Relaxed surfaces of Al2GeS (I-42d)

Miller indices refer to the conventional cell with roughly a = 5.6 Å, c = 11.4 Å. A slab's termination, or an adsorbate's site, needn't be the most stable one. Unless it was free, the lattice is the bulk crystal's, which may come from another functional.

A (110) slab with H added as an adsorbate (Al8Ge4HS4, net moment 1 μB), relaxed in RPBE with the first 8 atoms held:
17
Lattice="7.0098 0 0 -2.435 6.5733 0 0 0 19.9344" pbc="T T F"
Ge -1.111 3.158 5.276
S 3.385 0.101 5.697
Al 3.722 2.401 6.247
Al -0.943 5.42 6.345
Al -0.187 2.561 7.547
Al 2.116 5.886 7.623
S 6.903 0.047 7.69
Ge 2.135 3.428 7.802
Ge 3.352 0.125 9.649
S 5.657 3.335 9.726
Al 3.295 2.589 9.827
Al -1.417 5.786 9.768
Al 2.319 5.514 11.284
Al -0.085 2.635 11.718
Ge 6.828 0.116 11.787
S 2.211 3.291 11.824
H -0.765 3.488 12.887

A (110) slab with H added as an adsorbate (Al8Ge4HS4, net moment 1 μB), relaxed in RPBE with the first 8 atoms held:
17
Lattice="7.0098 0 0 -2.435 6.5733 0 0 0 19.9344" pbc="T T F"
Ge -1.111 3.158 5.276
S 3.385 0.101 5.697
Al 3.722 2.401 6.247
Al -0.943 5.42 6.345
Al -0.187 2.561 7.547
Al 2.116 5.886 7.623
S 6.903 0.047 7.69
Ge 2.135 3.428 7.802
Ge 3.51 0.165 9.705
S 5.646 3.437 9.711
Al 3.3 2.624 9.831
Al -1.308 5.922 9.774
Al 0.221 2.284 11.042
Ge 4.28 6.565 11.737
S 2.13 3.328 11.777
Al 1.877 5.705 11.852
H 1.112 5.966 13.23

A (110) slab with H added as an adsorbate (Al8Ge4HS4, net moment 1 μB), relaxed in RPBE with the first 8 atoms held:
17
Lattice="7.0098 0 0 -2.435 6.5733 0 0 0 19.9344" pbc="T T F"
Ge -1.111 3.158 5.276
S 3.385 0.101 5.697
Al 3.722 2.401 6.247
Al -0.943 5.42 6.345
Al -0.187 2.561 7.547
Al 2.116 5.886 7.623
S 6.903 0.047 7.69
Ge 2.135 3.428 7.802
H 1.029 1.498 9.63
Ge 3.406 0.109 9.69
S 5.694 3.376 9.712
Al 3.406 2.574 9.808
Al -1.499 6.174 9.92
Al 0.274 2.17 10.955
Al 2.468 5.412 11.165
S 2.195 3.226 11.818
Ge 6.768 0.033 12.221
